Relaxed structures from a DFT study of these cases:
- the reaction RuCp2 → C10H9Ru* + H* (by C-H scission; RuCp2 = bis(cyclopentadienyl)ruthenium) at a full inhibitor layer of ethanol (bound by EtOH → C2H5O* + ½ H2; 5.7 per nm²) on bare Ru(0001)
- the reaction [C2H5O]* + RuCp2 → C5H5* + [C2H5O]Ru(C5H5) (RuCp2 = bis(cyclopentadienyl)ruthenium) at a full inhibitor layer of ethanol (bound by EtOH → C2H5O* + ½ H2; 5.7 per nm²) on bare Ru(0001)
- bis(cyclopentadienyl)ruthenium adsorbed on a full inhibitor layer of ethanol (bound by EtOH → C2H5O* + ½ H2; 5.7 per nm²), less one molecule per cell, on bare Ru(0001)
- the reaction RuCp2 → C10H9Ru* + H* (by C-H scission; RuCp2 = bis(cyclopentadienyl)ruthenium) at a full inhibitor layer of ethanol (bound by EtOH → C2H5O* + ½ H2; 5.7 per nm²), less one molecule per cell, on bare Ru(0001)
- the reaction [C2H5O]* + RuCp2 → C5H5* + [C2H5O]Ru(C5H5) (RuCp2 = bis(cyclopentadienyl)ruthenium) at a full inhibitor layer of ethanol (bound by EtOH → C2H5O* + ½ H2; 5.7 per nm²), less one molecule per cell, on bare Ru(0001)

They can include metastable forms and reference structures, such as a clean host or a free molecule. Learned potentials proposed many of the starting structures, and made any amorphous part.

A slab (C16H40O8Ru100), relaxed in r2SCAN+rVV10 with the first 50 atoms held:
164
Lattice="13.485 0 0 -6.7425 11.6784 0 0 0 25" pbc="T T F"
Ru 0 1.557 6
Ru 2.697 1.557 6
Ru 5.394 1.557 6
Ru 8.091 1.557 6
Ru 10.788 1.557 6
Ru -1.349 3.893 6
Ru 1.348 3.893 6
Ru 4.045 3.893 6
Ru 6.742 3.893 6
Ru 9.439 3.893 6
Ru -2.697 6.229 6
Ru 0 6.229 6
Ru 2.697 6.229 6
Ru 5.394 6.229 6
Ru 8.091 6.229 6
Ru -4.046 8.564 6
Ru -1.349 8.564 6
Ru 1.348 8.564 6
Ru 4.045 8.564 6
Ru 6.742 8.564 6
Ru -5.394 10.9 6
Ru -2.697 10.9 6
Ru 0 10.9 6
Ru 2.697 10.9 6
Ru 5.394 10.9 6
Ru 1.348 0.779 8.126
Ru 4.045 0.779 8.126
Ru 6.742 0.779 8.126
Ru 9.439 0.779 8.126
Ru 12.136 0.779 8.126
Ru 0 3.114 8.126
Ru 2.697 3.114 8.126
Ru 5.394 3.114 8.126
Ru 8.091 3.114 8.126
Ru 10.788 3.114 8.126
Ru -1.349 5.45 8.126
Ru 1.348 5.45 8.126
Ru 4.045 5.45 8.126
Ru 6.742 5.45 8.126
Ru 9.439 5.45 8.126
Ru -2.697 7.786 8.126
Ru 0 7.786 8.126
Ru 2.697 7.786 8.126
Ru 5.394 7.786 8.126
Ru 8.091 7.786 8.126
Ru -4.046 10.121 8.126
Ru -1.349 10.121 8.126
Ru 1.348 10.121 8.126
Ru 4.045 10.121 8.126
Ru 6.742 10.121 8.126
Ru 0.018 1.547 10.243
Ru 2.679 1.551 10.245
Ru -1.355 3.905 10.247
Ru 4.053 3.899 10.246
Ru 0 6.224 10.224
Ru 8.097 6.238 10.244
Ru -4.057 8.554 10.239
Ru -1.33 8.565 10.25
Ru 4.05 8.566 10.218
Ru -0.009 10.901 10.244
Ru 2.714 10.899 10.245
Ru 5.406 1.554 10.256
Ru 8.086 1.569 10.261
Ru 10.778 1.557 10.253
Ru 1.356 3.899 10.273
Ru 6.735 3.887 10.257
Ru 9.44 3.887 10.254
Ru -2.695 6.214 10.276
Ru 2.699 6.226 10.269
Ru 5.397 6.23 10.278
Ru 1.344 8.558 10.278
Ru 6.743 8.55 10.268
Ru -5.385 10.911 10.264
Ru -2.693 10.905 10.251
Ru 5.384 10.902 10.272
Ru 9.405 0.749 12.312
Ru 4.046 0.822 12.296
Ru 6.78 0.75 12.317
Ru 12.108 0.813 12.293
Ru -0.023 3.084 12.285
Ru 2.733 3.11 12.298
Ru 5.352 3.099 12.319
Ru 10.837 3.096 12.313
Ru 8.088 3.157 12.317
Ru 4.037 5.44 12.299
Ru 6.774 5.448 12.32
Ru 9.424 5.427 12.307
Ru -1.333 5.463 12.315
Ru 1.352 5.455 12.325
Ru -2.718 7.813 12.288
Ru 0.019 7.75 12.317
Ru 2.741 7.804 12.311
Ru 5.398 7.788 12.337
Ru 8.058 7.784 12.295
Ru -4.008 10.081 12.286
Ru -1.383 10.087 12.313
Ru 4.053 10.094 12.311
Ru 6.765 10.117 12.293
Ru 1.32 10.152 12.29
Ru 1.337 0.737 12.373
O -1.316 2.377 13.847
O -0.015 6.196 13.838
O 3.996 2.353 13.878
O 8.124 4.691 13.88
O 4.083 8.634 13.857
O -2.671 9.313 13.867
O 1.336 11.636 13.872
H 6.67 10.582 14.313
O 1.233 0.539 14.38
H -5.101 10.212 14.669
C -5.878 10.976 14.852
H 3.043 4.546 15.104
H 9.679 6.433 15.225
H 6.428 1.43 15.315
C -1.308 2.43 15.267
C 3.737 2.518 15.271
C 8.253 4.829 15.288
C -0.009 6.184 15.263
H 7.993 6.967 15.253
C 4.194 8.806 15.269
C -2.596 9.368 15.285
H -1.605 11.262 15.289
C 1.201 11.595 15.286
H 10.117 1.879 15.43
H 4.785 4.392 15.385
H 1.981 6.954 15.403
H 0.724 8.195 15.426
H 4.825 9.684 15.448
H -3.356 11.379 15.43
H 11.234 0.515 15.467
H 8.056 2.049 15.545
H 2.749 2.089 15.469
H 5.782 7.384 15.483
H 0.532 10.761 15.536
H -0.317 2.106 15.601
H -1.466 3.475 15.564
C 3.806 3.979 15.649
H 8.995 4.097 15.632
H 0.25 5.168 15.586
H -1.028 6.407 15.604
H -1.723 8.781 15.598
H 7.286 4.58 15.744
C 8.694 6.228 15.656
H 4.173 6.7 15.718
H -3.496 8.888 15.692
H 3.193 9.017 15.661
C -2.484 10.802 15.744
H 2.185 11.38 15.718
C 7.388 1.225 15.796
C 11.084 1.544 15.81
H 4.482 1.941 15.828
C 0.985 7.193 15.782
C 4.794 7.576 15.908
C -6.211 10.989 16.337
H 6.427 11.64 16.553
H 3.646 4.107 16.724
H 8.742 6.343 16.743
H 7.039 9.978 16.68
H -2.391 10.856 16.833
H 7.25 1.197 16.881
H 11.066 1.561 16.903
H 1.007 7.194 16.875
H -5.345 11.353 16.896
H 4.888 7.714 16.988

A slab (C26H50O8Ru101), relaxed in r2SCAN+rVV10 with the first 50 atoms held:
185
Lattice="13.485 0 0 -6.7425 11.6784 0 0 0 27.5" pbc="T T F"
Ru 0 1.557 6
Ru 2.697 1.557 6
Ru 5.394 1.557 6
Ru 8.091 1.557 6
Ru 10.788 1.557 6
Ru -1.349 3.893 6
Ru 1.348 3.893 6
Ru 4.045 3.893 6
Ru 6.742 3.893 6
Ru 9.439 3.893 6
Ru -2.697 6.229 6
Ru 0 6.229 6
Ru 2.697 6.229 6
Ru 5.394 6.229 6
Ru 8.091 6.229 6
Ru -4.046 8.564 6
Ru -1.349 8.564 6
Ru 1.348 8.564 6
Ru 4.045 8.564 6
Ru 6.742 8.564 6
Ru -5.394 10.9 6
Ru -2.697 10.9 6
Ru 0 10.9 6
Ru 2.697 10.9 6
Ru 5.394 10.9 6
Ru 1.348 0.779 8.126
Ru 4.045 0.779 8.126
Ru 6.742 0.779 8.126
Ru 9.439 0.779 8.126
Ru 12.136 0.779 8.126
Ru 0 3.114 8.126
Ru 2.697 3.114 8.126
Ru 5.394 3.114 8.126
Ru 8.091 3.114 8.126
Ru 10.788 3.114 8.126
Ru -1.349 5.45 8.126
Ru 1.348 5.45 8.126
Ru 4.045 5.45 8.126
Ru 6.742 5.45 8.126
Ru 9.439 5.45 8.126
Ru -2.697 7.786 8.126
Ru 0 7.786 8.126
Ru 2.697 7.786 8.126
Ru 5.394 7.786 8.126
Ru 8.091 7.786 8.126
Ru -4.046 10.121 8.126
Ru -1.349 10.121 8.126
Ru 1.348 10.121 8.126
Ru 4.045 10.121 8.126
Ru 6.742 10.121 8.126
Ru 5.399 1.544 10.243
Ru 0.016 1.553 10.243
Ru 2.679 1.554 10.245
Ru 10.774 1.551 10.235
Ru -1.351 3.899 10.243
Ru 0.005 6.228 10.223
Ru 5.388 6.226 10.247
Ru -4.055 8.558 10.237
Ru -2.691 10.904 10.246
Ru 8.086 1.571 10.259
Ru 1.356 3.899 10.279
Ru 4.039 3.901 10.25
Ru 6.746 3.888 10.283
Ru 9.425 3.9 10.281
Ru -2.703 6.214 10.271
Ru 2.697 6.219 10.265
Ru 8.102 6.223 10.258
Ru -1.334 8.571 10.258
Ru 1.346 8.572 10.258
Ru 4.048 8.578 10.256
Ru 6.742 8.569 10.265
Ru -5.39 10.912 10.26
Ru 0.001 10.899 10.276
Ru 2.703 10.896 10.263
Ru 5.382 10.893 10.267
Ru 4.033 0.834 12.299
Ru 6.753 0.751 12.308
Ru 9.414 0.767 12.274
Ru 12.104 0.832 12.278
Ru -0.029 3.08 12.296
Ru 2.721 3.092 12.306
Ru 5.357 3.078 12.267
Ru 10.829 3.096 12.283
Ru -1.303 5.475 12.288
Ru 1.328 5.461 12.323
Ru 4.048 5.461 12.325
Ru 6.745 5.458 12.298
Ru -2.702 7.816 12.281
Ru 0.027 7.75 12.316
Ru 2.688 7.796 12.266
Ru 5.393 7.788 12.291
Ru 8.094 7.793 12.277
Ru -3.997 10.091 12.276
Ru -1.366 10.116 12.328
Ru 1.331 10.103 12.298
Ru 6.75 10.128 12.291
Ru 1.338 0.724 12.367
Ru 8.085 3.067 12.354
Ru 9.469 5.474 12.36
Ru 4.002 10.126 12.374
O -1.3 2.349 13.855
O 3.906 2.265 13.925
O -0.041 6.224 13.871
O -2.704 9.389 13.878
H 6.489 10.585 14.2
O 9.444 5.819 14.314
O 1.207 0.406 14.368
H 6.979 1.031 14.386
O 8.153 2.768 14.36
O 3.861 10.079 14.388
H 1.794 9.849 14.489
H -5.288 10.037 14.522
C 4.964 5.327 14.63
C 6.418 5.447 14.644
C 4.405 6.67 14.584
C 6.741 6.861 14.614
C 5.507 7.62 14.624
H 4.415 4.406 14.744
H 3.368 6.938 14.712
H 7.751 7.243 14.731
C -6.009 10.847 14.746
H 6.158 2.551 14.817
H 7.139 4.649 14.785
H 5.369 8.682 14.779
C 7.126 2.034 14.919
H -2.271 4.976 14.935
H 2.403 11.468 14.868
C 2.651 10.396 14.985
H 1.639 2.905 15.078
H 9.774 3.977 15.158
C 10.151 5.005 15.213
C 3.573 2.019 15.299
C -1.204 2.288 15.277
C -0.162 6.263 15.289
C -2.721 9.578 15.289
H 11.202 0.453 15.441
H 3.238 0.983 15.383
H 1.315 7.811 15.431
H -0.945 10.781 15.373
H -0.237 1.838 15.515
H 10.185 1.906 15.505
H -1.066 6.836 15.527
H -0.646 9.053 15.543
H -3.384 10.421 15.517
H -0.305 5.237 15.647
H -1.225 3.314 15.661
H -3.15 8.674 15.742
C 11.137 1.475 15.823
C 2.472 2.937 15.785
C -1.331 9.857 15.814
H 4.486 2.149 15.895
H 2.805 3.973 15.885
H 1.908 6.191 15.866
C 1.058 6.873 15.93
C 7.12 10.763 16.226
C 7.393 1.724 16.384
Ru 5.566 6.396 16.441
H 8.3 1.13 16.504
H 6.83 9.74 16.48
C 2.675 10.024 16.46
H 6.3 11.433 16.483
C 9.98 5.534 16.625
H 2.97 8.978 16.576
H -3.113 6.55 16.719
H 6.556 1.175 16.824
H 2.112 2.597 16.761
H -5.487 11.036 16.818
H 11.168 1.451 16.916
H 7.524 2.664 16.928
H 8.918 5.556 16.882
H -1.346 9.961 16.903
H 1.693 10.169 16.918
H 0.866 7.084 16.986
H 3.404 10.643 16.987
H 10.5 4.894 17.345
H 4.417 4.405 18.228
C 4.934 5.352 18.236
C 4.324 6.646 18.199
H 3.265 6.848 18.163
C 5.365 7.625 18.217
H 5.225 8.695 18.188
H 7.09 4.749 18.302
C 6.35 5.535 18.275
C 6.617 6.94 18.265
H 7.594 7.398 18.282

A slab (C16H40O8Ru100), relaxed in r2SCAN+rVV10 with the first 50 atoms held:
164
Lattice="13.485 0 0 -6.7425 11.6784 0 0 0 25" pbc="T T F"
Ru 0 1.557 6
Ru 2.697 1.557 6
Ru 5.394 1.557 6
Ru 8.091 1.557 6
Ru 10.788 1.557 6
Ru -1.349 3.893 6
Ru 1.348 3.893 6
Ru 4.045 3.893 6
Ru 6.742 3.893 6
Ru 9.439 3.893 6
Ru -2.697 6.229 6
Ru 0 6.229 6
Ru 2.697 6.229 6
Ru 5.394 6.229 6
Ru 8.091 6.229 6
Ru -4.046 8.564 6
Ru -1.349 8.564 6
Ru 1.348 8.564 6
Ru 4.045 8.564 6
Ru 6.742 8.564 6
Ru -5.394 10.9 6
Ru -2.697 10.9 6
Ru 0 10.9 6
Ru 2.697 10.9 6
Ru 5.394 10.9 6
Ru 1.348 0.779 8.126
Ru 4.045 0.779 8.126
Ru 6.742 0.779 8.126
Ru 9.439 0.779 8.126
Ru 12.136 0.779 8.126
Ru 0 3.114 8.126
Ru 2.697 3.114 8.126
Ru 5.394 3.114 8.126
Ru 8.091 3.114 8.126
Ru 10.788 3.114 8.126
Ru -1.349 5.45 8.126
Ru 1.348 5.45 8.126
Ru 4.045 5.45 8.126
Ru 6.742 5.45 8.126
Ru 9.439 5.45 8.126
Ru -2.697 7.786 8.126
Ru 0 7.786 8.126
Ru 2.697 7.786 8.126
Ru 5.394 7.786 8.126
Ru 8.091 7.786 8.126
Ru -4.046 10.121 8.126
Ru -1.349 10.121 8.126
Ru 1.348 10.121 8.126
Ru 4.045 10.121 8.126
Ru 6.742 10.121 8.126
Ru 10.783 1.547 10.246
Ru 0.008 1.559 10.229
Ru 2.688 1.564 10.246
Ru 5.399 1.55 10.242
Ru 8.08 1.564 10.226
Ru -1.351 3.904 10.247
Ru 4.047 3.902 10.243
Ru 0.011 6.232 10.229
Ru 8.086 6.228 10.246
Ru -4.054 8.568 10.241
Ru 1.34 8.563 10.236
Ru 4.058 8.563 10.245
Ru 2.709 10.91 10.249
Ru 1.357 3.894 10.284
Ru 6.747 3.902 10.262
Ru 9.429 3.892 10.277
Ru -2.695 6.214 10.252
Ru 2.704 6.219 10.265
Ru 5.392 6.231 10.263
Ru -1.338 8.578 10.273
Ru 6.74 8.569 10.282
Ru -5.395 10.891 10.257
Ru -2.686 10.894 10.274
Ru -0.016 10.899 10.284
Ru 5.403 10.886 10.274
Ru 1.319 0.719 12.307
Ru 4.032 0.81 12.293
Ru 6.774 0.803 12.303
Ru 9.399 0.812 12.296
Ru 12.104 0.819 12.274
Ru -0.034 3.077 12.296
Ru 2.732 3.105 12.311
Ru 5.34 3.135 12.309
Ru 8.075 3.105 12.318
Ru 10.831 3.118 12.296
Ru 6.696 5.442 12.302
Ru -1.308 5.461 12.3
Ru 1.345 5.468 12.317
Ru 4.065 5.489 12.305
Ru 9.423 5.484 12.308
Ru 0.007 7.736 12.3
Ru 8.096 7.748 12.331
Ru -2.736 7.756 12.282
Ru 2.745 7.815 12.306
Ru 5.423 7.755 12.307
Ru -4.034 10.128 12.29
Ru 1.388 10.089 12.289
Ru 4.007 10.101 12.307
Ru -1.359 10.113 12.369
Ru 6.769 10.16 12.365
O 8.121 1.58 13.867
O 12.137 2.3 13.852
O 4.071 2.383 13.885
O 0.169 6.297 13.89
O 9.45 6.927 13.866
O 2.721 9.36 13.877
O -6.144 11.463 14.043
O -1.639 10.043 14.339
H -4.549 10.294 14.717
H 5.683 0.293 14.797
H 1.587 7.135 15.097
C -5.223 11.101 15.063
H 9.528 3.381 15.227
H 2.579 4.164 15.219
C 0.646 6.585 15.208
H 4.99 8.871 15.157
H 0.088 10.711 15.249
C -0.991 10.942 15.195
H 2.159 0.289 15.277
C 8.183 1.702 15.291
C 12.186 2.178 15.265
C 4.081 2.638 15.293
H 7.823 3.812 15.347
C 9.481 6.605 15.253
C 2.938 9.477 15.281
H -3.119 5.982 15.425
H -0.681 8.26 15.401
H -0.5 1.469 15.501
H 1.94 2.538 15.488
H 4.9 3.334 15.506
H -0.096 3.915 15.521
H 8.593 6.004 15.478
H 3.875 7.547 15.509
H 3.147 10.532 15.497
H 11.235 1.744 15.601
H -1.829 4.233 15.622
H 8.898 0.958 15.661
H 7.197 1.453 15.696
C 8.579 3.102 15.691
C 2.759 3.218 15.738
H 0.874 5.638 15.706
H -3.162 8.516 15.74
C 4.088 8.6 15.715
H 4.289 1.694 15.807
H 2.007 9.202 15.792
C -1.043 3.524 15.893
C -0.371 7.385 15.98
H 8.569 8.389 15.977
C -3.969 7.863 16.079
H 6.869 9.816 16.084
H -1.257 6.784 16.194
C -5.971 10.668 16.306
H -2.673 11.119 16.536
C -1.607 10.884 16.583
H -6.599 11.482 16.674
H 8.675 3.179 16.778
H 2.758 3.395 16.817
H 4.283 8.722 16.784
H 0.054 7.716 16.932
H -0.993 3.447 16.983
H -1.501 9.887 17.014
H -3.817 7.625 17.136
H -5.275 10.385 17.098
H -1.122 11.602 17.252

A slab (C26H50O8Ru101), relaxed in r2SCAN+rVV10 with the first 50 atoms held:
185
Lattice="13.485 0 0 -6.7425 11.6784 0 0 0 27.5" pbc="T T F"
Ru 0 1.557 6
Ru 2.697 1.557 6
Ru 5.394 1.557 6
Ru 8.091 1.557 6
Ru 10.788 1.557 6
Ru -1.349 3.893 6
Ru 1.348 3.893 6
Ru 4.045 3.893 6
Ru 6.742 3.893 6
Ru 9.439 3.893 6
Ru -2.697 6.229 6
Ru 0 6.229 6
Ru 2.697 6.229 6
Ru 5.394 6.229 6
Ru 8.091 6.229 6
Ru -4.046 8.564 6
Ru -1.349 8.564 6
Ru 1.348 8.564 6
Ru 4.045 8.564 6
Ru 6.742 8.564 6
Ru -5.394 10.9 6
Ru -2.697 10.9 6
Ru 0 10.9 6
Ru 2.697 10.9 6
Ru 5.394 10.9 6
Ru 1.348 0.779 8.126
Ru 4.045 0.779 8.126
Ru 6.742 0.779 8.126
Ru 9.439 0.779 8.126
Ru 12.136 0.779 8.126
Ru 0 3.114 8.126
Ru 2.697 3.114 8.126
Ru 5.394 3.114 8.126
Ru 8.091 3.114 8.126
Ru 10.788 3.114 8.126
Ru -1.349 5.45 8.126
Ru 1.348 5.45 8.126
Ru 4.045 5.45 8.126
Ru 6.742 5.45 8.126
Ru 9.439 5.45 8.126
Ru -2.697 7.786 8.126
Ru 0 7.786 8.126
Ru 2.697 7.786 8.126
Ru 5.394 7.786 8.126
Ru 8.091 7.786 8.126
Ru -4.046 10.121 8.126
Ru -1.349 10.121 8.126
Ru 1.348 10.121 8.126
Ru 4.045 10.121 8.126
Ru 6.742 10.121 8.126
Ru 2.682 1.55 10.239
Ru 5.404 1.543 10.24
Ru 10.777 1.549 10.236
Ru 0.016 1.552 10.24
Ru -1.349 3.901 10.241
Ru 4.038 3.9 10.242
Ru 0.002 6.233 10.212
Ru 5.374 6.22 10.246
Ru -4.06 8.558 10.24
Ru -2.69 10.899 10.242
Ru 8.086 1.572 10.259
Ru 1.359 3.9 10.28
Ru 6.746 3.892 10.278
Ru 9.426 3.9 10.278
Ru -2.704 6.215 10.265
Ru 2.7 6.213 10.262
Ru 8.101 6.225 10.254
Ru -1.337 8.572 10.253
Ru 1.34 8.577 10.257
Ru 4.048 8.576 10.254
Ru 6.739 8.573 10.263
Ru -5.393 10.91 10.271
Ru 0 10.9 10.276
Ru 2.707 10.897 10.26
Ru 5.391 10.89 10.265
Ru 4.048 0.827 12.283
Ru 6.75 0.76 12.306
Ru 9.42 0.774 12.271
Ru 12.125 0.823 12.28
Ru -0.039 3.076 12.289
Ru 2.738 3.083 12.322
Ru 5.362 3.081 12.281
Ru 8.089 3.078 12.35
Ru 10.83 3.095 12.277
Ru -1.295 5.476 12.281
Ru 1.324 5.474 12.336
Ru 6.733 5.484 12.292
Ru -2.711 7.829 12.273
Ru 0.023 7.758 12.31
Ru 2.695 7.811 12.265
Ru 5.379 7.785 12.305
Ru 8.08 7.794 12.284
Ru -4.014 10.092 12.287
Ru -1.362 10.103 12.328
Ru 1.342 10.105 12.3
Ru 6.754 10.107 12.29
Ru 1.338 0.734 12.359
Ru 4.091 5.468 12.428
Ru 9.474 5.469 12.361
Ru 4.021 10.138 12.367
H 2.656 4.732 13.342
O 3.979 2.224 13.883
O -1.284 2.336 13.862
O 0.001 6.246 13.866
O -2.692 9.297 13.865
C 5.19 6.132 14.087
O 1.352 0.564 14.337
O 8.181 2.827 14.346
O 9.548 5.681 14.312
H 6.98 1.112 14.435
H 1.751 10.141 14.377
O 3.839 10.201 14.378
H 6.991 4.762 14.606
C 6.537 5.75 14.6
C 5.018 7.519 14.585
H 4.101 8.093 14.602
H -5.498 10.194 14.601
H 9.224 0.059 14.69
H 6.188 2.662 14.81
H 6.452 11.064 14.801
C 7.143 2.128 14.933
H 10.132 3.813 14.925
H -2.071 5.032 14.88
C 2.641 10.651 14.883
C -5.942 11.138 14.989
H 1.768 3.04 15.107
C 10.352 4.869 15.121
C 3.664 2.085 15.272
C -1.058 2.329 15.272
C 0.173 6.225 15.283
C 7.131 6.879 15.283
H 2.199 6.958 15.307
C 6.196 7.945 15.294
H 0.943 8.217 15.329
C -2.582 9.126 15.275
H 3.23 1.095 15.411
H -0.052 1.934 15.428
H -0.711 10.165 15.429
H -2.159 8.132 15.461
H 11.447 0.455 15.61
H -1.084 3.366 15.621
H 3.094 4.137 15.556
H 0.455 5.204 15.569
C 2.677 3.139 15.703
H -0.793 6.455 15.745
H 8.124 6.884 15.699
C 1.216 7.227 15.704
H 6.321 8.919 15.738
H -3.594 9.142 15.7
H -2.127 11.192 15.666
H 10.386 1.867 15.762
H 4.6 2.157 15.836
C -1.71 10.206 15.873
C 11.389 1.485 15.966
C 7.411 1.885 16.409
Ru 5.37 6.275 16.373
C 2.534 10.359 16.372
H 2.756 9.305 16.545
C -5.683 11.219 16.489
H 8.355 1.36 16.553
C 10.091 5.17 16.586
H 1.532 10.578 16.748
H -4.609 11.227 16.69
H 2.421 3.002 16.759
H 9.047 4.956 16.829
H -3.195 6.222 16.816
H 1.281 7.273 16.795
H 0.627 0.451 16.907
H 6.61 1.291 16.859
H 7.47 2.847 16.924
H 3.258 10.957 16.927
H 11.555 1.496 17.048
H -1.624 10.077 16.956
H 7.364 10.364 17.01
H 10.727 4.551 17.225
H 2.728 5.386 17.368
H 4.759 3.621 17.503
C 3.733 5.6 17.693
C 4.805 4.665 17.767
C 4.219 6.871 18.122
C 5.961 5.352 18.246
H 3.649 7.785 18.185
H 6.934 4.919 18.416
C 5.598 6.718 18.466
H 6.254 7.498 18.822

A slab (C26H50O8Ru101), relaxed in r2SCAN+rVV10 with the first 50 atoms held:
185
Lattice="13.485 0 0 -6.7425 11.6784 0 0 0 27.5" pbc="T T F"
Ru 0 1.557 6
Ru 2.697 1.557 6
Ru 5.394 1.557 6
Ru 8.091 1.557 6
Ru 10.788 1.557 6
Ru -1.349 3.893 6
Ru 1.348 3.893 6
Ru 4.045 3.893 6
Ru 6.742 3.893 6
Ru 9.439 3.893 6
Ru -2.697 6.229 6
Ru 0 6.229 6
Ru 2.697 6.229 6
Ru 5.394 6.229 6
Ru 8.091 6.229 6
Ru -4.046 8.564 6
Ru -1.349 8.564 6
Ru 1.348 8.564 6
Ru 4.045 8.564 6
Ru 6.742 8.564 6
Ru -5.394 10.9 6
Ru -2.697 10.9 6
Ru 0 10.9 6
Ru 2.697 10.9 6
Ru 5.394 10.9 6
Ru 1.348 0.779 8.126
Ru 4.045 0.779 8.126
Ru 6.742 0.779 8.126
Ru 9.439 0.779 8.126
Ru 12.136 0.779 8.126
Ru 0 3.114 8.126
Ru 2.697 3.114 8.126
Ru 5.394 3.114 8.126
Ru 8.091 3.114 8.126
Ru 10.788 3.114 8.126
Ru -1.349 5.45 8.126
Ru 1.348 5.45 8.126
Ru 4.045 5.45 8.126
Ru 6.742 5.45 8.126
Ru 9.439 5.45 8.126
Ru -2.697 7.786 8.126
Ru 0 7.786 8.126
Ru 2.697 7.786 8.126
Ru 5.394 7.786 8.126
Ru 8.091 7.786 8.126
Ru -4.046 10.121 8.126
Ru -1.349 10.121 8.126
Ru 1.348 10.121 8.126
Ru 4.045 10.121 8.126
Ru 6.742 10.121 8.126
Ru 5.402 1.537 10.243
Ru 0.015 1.555 10.235
Ru 8.078 1.563 10.229
Ru -1.347 3.9 10.236
Ru 4.038 3.901 10.237
Ru 0.003 6.229 10.215
Ru -4.065 8.555 10.237
Ru -1.335 8.569 10.246
Ru 1.33 8.572 10.242
Ru 4.057 8.573 10.244
Ru 2.702 10.908 10.25
Ru 2.685 1.555 10.252
Ru 10.78 1.55 10.251
Ru 1.362 3.897 10.281
Ru 6.745 3.902 10.26
Ru 9.431 3.91 10.276
Ru -2.706 6.212 10.262
Ru 2.701 6.213 10.289
Ru 5.373 6.222 10.25
Ru 8.104 6.231 10.256
Ru 6.739 8.578 10.272
Ru -5.396 10.899 10.265
Ru -2.692 10.902 10.252
Ru -0.01 10.904 10.285
Ru 5.399 10.887 10.273
Ru 1.33 0.712 12.337
Ru 4.045 0.813 12.304
Ru 6.776 0.8 12.331
Ru 9.405 0.804 12.284
Ru 12.114 0.818 12.275
Ru -0.031 3.071 12.293
Ru 2.726 3.085 12.33
Ru 5.355 3.078 12.276
Ru 8.077 3.065 12.288
Ru 10.833 3.106 12.28
Ru -1.302 5.472 12.281
Ru 1.318 5.453 12.343
Ru 6.737 5.476 12.288
Ru -2.71 7.829 12.263
Ru 0.01 7.75 12.302
Ru 2.692 7.825 12.264
Ru 5.391 7.791 12.315
Ru 8.085 7.795 12.291
Ru -4.002 10.09 12.287
Ru -1.358 10.097 12.318
Ru 1.396 10.086 12.293
Ru 3.995 10.126 12.309
Ru 4.098 5.47 12.434
Ru 9.461 5.453 12.37
Ru 6.774 10.17 12.35
H 2.66 4.73 13.368
O 7.935 1.734 13.949
O -1.275 2.343 13.861
O 4.092 2.307 13.855
O -0.017 6.22 13.865
O -2.673 9.24 13.878
O 2.672 9.585 13.949
C 5.189 6.147 14.086
O -6.191 11.359 14.089
O 9.469 5.537 14.351
H 6.955 4.747 14.559
C 6.519 5.738 14.609
C 5.025 7.513 14.633
H 4.099 8.067 14.632
H -2.105 4.941 14.845
H 10.157 3.69 14.931
H -5.323 9.679 14.917
H -4.352 11.14 15.02
H 2.515 11.364 14.953
H 6.583 2.804 15.057
C 10.329 4.762 15.125
C -5.379 10.76 15.097
C 7.531 2.276 15.208
C 2.417 10.294 15.16
H 2.104 1.534 15.316
C -1.072 2.229 15.262
C 4.004 2.509 15.259
H 2.006 3.291 15.342
C 0.134 6.091 15.276
C 7.119 6.824 15.341
H -2.013 7.96 15.329
C -2.54 8.917 15.255
H 11.454 0.34 15.364
H -0.069 1.827 15.416
H 2.21 6.665 15.376
C 6.192 7.895 15.383
H 1.373 10.118 15.446
H 8.276 3.02 15.514
H 4.43 3.496 15.469
H 0.336 5.035 15.493
H 1.052 8.009 15.456
H -0.796 10.113 15.513
H 10.371 1.701 15.701
C 2.569 2.433 15.719
H -1.117 3.231 15.702
H -0.818 6.357 15.75
H -3.542 8.772 15.678
H 4.617 1.742 15.75
H 8.109 6.803 15.764
C 1.241 6.981 15.773
H 6.695 0.431 15.922
C 11.379 1.31 15.858
H 6.337 8.842 15.874
H -2.297 10.959 15.907
C -1.778 10 15.979
H 4.386 10.015 15.981
C 7.359 1.221 16.277
C 3.345 9.87 16.275
Ru 5.34 6.19 16.385
H 3.208 8.819 16.526
H 6.498 10.746 16.547
C -5.933 11.023 16.486
H 8.31 0.776 16.568
C 10.122 5.058 16.602
H 0.889 0.396 16.762
H 2.508 2.407 16.81
H -3.15 6.109 16.818
H 11.545 1.176 16.931
H 9.085 4.858 16.889
H 1.279 6.95 16.865
H -1.646 9.749 17.035
H 6.913 1.674 17.167
H 10.777 4.438 17.22
H 2.892 4.741 17.163
H -5.377 10.436 17.223
H 3.154 10.473 17.167
H 5.258 3.479 17.528
C 3.792 5.174 17.571
C 5.04 4.509 17.763
C 3.943 6.522 18.024
H 3.176 7.279 18.038
C 5.963 5.441 18.325
C 5.282 6.687 18.487
H 6.992 5.239 18.581
H 5.707 7.596 18.887
